Relaxed structures from a DFT study of these cases:
- (cyclopentadienyl)tris(dimethylamido)hafnium adsorbed on a full inhibitor layer of methanesulfonic acid (bound by MeSO3H → CH3SO3* + ½ H2; 5.4 per nm²) on bare Cu(111)
- the reaction HfCp(NMe2)3 → Hf(C5H5)(NMe2)2* + NMe2* (HfCp(NMe2)3 = (cyclopentadienyl)tris(dimethylamido)hafnium) at a full inhibitor layer of methanesulfonic acid (bound by MeSO3H → CH3SO3* + ½ H2; 5.4 per nm²) on bare Cu(111)
- the reaction HfCp(NMe2)3 → C11H22HfN3* + H* (by C-H scission; HfCp(NMe2)3 = (cyclopentadienyl)tris(dimethylamido)hafnium) at a full inhibitor layer of methanesulfonic acid (bound by MeSO3H → CH3SO3* + ½ H2; 5.4 per nm²) on bare Cu(111)
- the reaction [CH3O3S]* + HfCp(NMe2)3 → NMe2* + [CH3O3S]Hf(C5H5)(NMe2)2 (HfCp(NMe2)3 = (cyclopentadienyl)tris(dimethylamido)hafnium) at a full inhibitor layer of methanesulfonic acid (bound by MeSO3H → CH3SO3* + ½ H2; 5.4 per nm²) on bare Cu(111)
- (cyclopentadienyl)tris(dimethylamido)hafnium adsorbed on a full inhibitor layer of methanesulfonic acid (bound by MeSO3H → CH3SO3* + ½ H2; 5.4 per nm²), less one molecule per cell, on bare Cu(111)
- the reaction HfCp(NMe2)3 → C11H22HfN3* + H* (by C-H scission; HfCp(NMe2)3 = (cyclopentadienyl)tris(dimethylamido)hafnium) at a full inhibitor layer of methanesulfonic acid (bound by MeSO3H → CH3SO3* + ½ H2; 5.4 per nm²), less one molecule per cell, on bare Cu(111)
- the reaction [CH3O3S]* + HfCp(NMe2)3 → NMe2* + [CH3O3S]Hf(C5H5)(NMe2)2* (HfCp(NMe2)3 = (cyclopentadienyl)tris(dimethylamido)hafnium) at a full inhibitor layer of methanesulfonic acid (bound by MeSO3H → CH3SO3* + ½ H2; 5.4 per nm²), less one molecule per cell, on bare Cu(111)
- the reaction HfCp(NMe2)3 → Hf(C5H5)(NMe2)2* + NMe2* (HfCp(NMe2)3 = (cyclopentadienyl)tris(dimethylamido)hafnium) at a full inhibitor layer of methanesulfonic acid (bound by MeSO3H → CH3SO3* + ½ H2; 5.4 per nm²), less one molecule per cell, on bare Cu(111)

They can include metastable forms and reference structures, such as a clean host or a free molecule. Learned potentials proposed many of the starting structures, and made any amorphous part.

A slab (C7Cu108H21O21S7), relaxed in r2SCAN+rVV10 with the first 54 atoms held:
164
Lattice="13.0813 0 0 -6.5407 11.3288 0 0 0 25" pbc="T T F"
Cu 2.907 0 6
Cu 7.267 0 6
Cu 11.628 0 6
Cu 0.727 1.259 6
Cu 5.087 1.259 6
Cu 9.448 1.259 6
Cu -1.454 2.518 6
Cu 2.907 2.518 6
Cu 7.267 2.518 6
Cu 0.727 3.776 6
Cu 5.087 3.776 6
Cu 9.448 3.776 6
Cu -1.454 5.035 6
Cu 2.907 5.035 6
Cu 7.267 5.035 6
Cu -3.634 6.294 6
Cu 0.727 6.294 6
Cu 5.087 6.294 6
Cu -1.454 7.553 6
Cu 2.907 7.553 6
Cu 7.267 7.553 6
Cu -3.634 8.811 6
Cu 0.727 8.811 6
Cu 5.087 8.811 6
Cu -5.814 10.07 6
Cu -1.453 10.07 6
Cu 2.907 10.07 6
Cu 1.454 0 8.056
Cu 5.814 0 8.056
Cu 10.174 0 8.056
Cu -0.727 1.259 8.056
Cu 3.634 1.259 8.056
Cu 7.994 1.259 8.056
Cu 1.454 2.518 8.056
Cu 5.814 2.518 8.056
Cu 10.174 2.518 8.056
Cu -0.727 3.776 8.056
Cu 3.634 3.776 8.056
Cu 7.994 3.776 8.056
Cu -2.907 5.035 8.056
Cu 1.454 5.035 8.056
Cu 5.814 5.035 8.056
Cu -0.727 6.294 8.056
Cu 3.634 6.294 8.056
Cu 7.994 6.294 8.056
Cu -2.907 7.553 8.056
Cu 1.454 7.553 8.056
Cu 5.814 7.553 8.056
Cu -5.087 8.811 8.056
Cu -0.727 8.811 8.056
Cu 3.634 8.811 8.056
Cu -2.907 10.07 8.056
Cu 1.454 10.07 8.056
Cu 5.814 10.07 8.056
Cu 13.077 0.005 10.096
Cu 6.504 1.243 10.083
Cu 10.887 1.247 10.074
Cu -0.003 2.5 10.141
Cu 4.338 2.5 10.131
Cu 8.708 2.503 10.064
Cu 2.167 3.759 10.105
Cu 6.518 3.774 10.102
Cu 10.905 3.758 10.105
Cu -0.011 5.015 10.133
Cu 4.348 5.019 10.12
Cu 8.705 5.033 10.1
Cu -2.181 6.269 10.12
Cu 2.177 6.273 10.12
Cu 6.534 6.28 10.132
Cu -0.006 7.546 10.131
Cu 4.351 7.537 10.081
Cu 8.72 7.535 10.104
Cu -2.197 8.785 10.114
Cu 2.155 8.79 10.091
Cu 6.547 8.777 10.089
Cu -0.013 10.038 10.106
Cu -4.343 10.059 10.112
Cu 4.361 10.059 10.066
Cu -2.193 11.319 10.127
Cu 2.174 11.308 10.077
Cu 2.164 1.239 10.151
Cu 7.271 0.004 12.075
Cu 9.384 1.258 12.101
Cu 7.281 2.49 12.074
Cu 11.567 2.482 12.131
Cu 5.084 3.738 12.134
Cu 9.415 3.732 12.076
Cu 7.29 4.995 12.147
Cu 9.436 6.244 12.131
Cu 0.749 6.281 12.11
Cu 5.057 6.326 12.124
Cu -1.482 7.527 12.121
Cu 2.907 7.546 12.099
Cu 5.129 8.82 12.07
Cu -1.45 10.027 12.093
Cu 2.899 10.103 12.051
Cu 7.243 10.057 12.065
Cu 5.065 11.296 12.076
Cu 0.701 1.222 12.215
Cu 5.119 1.261 12.162
Cu 2.898 2.48 12.156
Cu 0.69 3.735 12.169
Cu -1.51 4.942 12.183
Cu 2.904 5.02 12.152
Cu 7.244 7.559 12.17
Cu -3.668 8.805 12.159
Cu 0.737 8.826 12.21
Cu -3.679 11.303 12.196
O 3.436 8.999 13.741
O 11.173 0.964 13.809
O 2.152 3.725 13.759
O 8.666 7.544 13.78
O 0.67 6.231 14.103
O -1.455 7.437 14.131
O -1.434 10.02 14.081
O 5.225 1.12 14.236
O 0.443 1.317 14.232
O 5.032 3.85 14.184
O 7.128 5.049 14.187
O 5.022 6.299 14.172
O -1.453 5.024 14.296
O 1.08 8.999 14.293
O -3.481 11.327 14.285
S 5.714 5.079 14.622
S -0.714 6.259 14.614
H 6.011 9.987 14.614
S -2.052 11.23 14.635
S 2.414 9.304 14.832
S 12.235 0.99 14.898
S 2.037 3.917 15.294
S 8.481 7.727 15.303
O 2.565 10.626 15.371
H -3.136 5.876 15.516
C 5.87 10.659 15.46
H 3.877 2.515 15.644
O 7.075 7.86 15.607
H 2.306 1.637 15.699
O 0.669 3.857 15.715
O 2.789 5.088 15.693
H 2.594 7.121 15.698
O -3.735 8.772 15.786
H 8.297 5.45 15.932
O 11.86 1.813 16
C 2.849 2.529 15.998
C 9.053 6.214 16.031
H 4.968 10.406 16.011
C 2.796 8.123 16.075
H 6.751 10.626 16.098
H 3.857 8.231 16.302
C 5.718 5.086 16.376
C -0.572 6.482 16.351
C -1.864 11.073 16.374
H 0.032 7.38 16.471
H -0.791 11.011 16.552
H 6.281 4.215 16.707
H 4.676 5.039 16.685
H 6.186 6.019 16.685
H -2.379 10.16 16.663
H -0.086 5.6 16.758
H -1.563 6.641 16.762
H 4.252 0.615 16.863
H 2.194 8.356 16.951
H 2.792 2.683 17.075
H 9.253 6.442 17.077
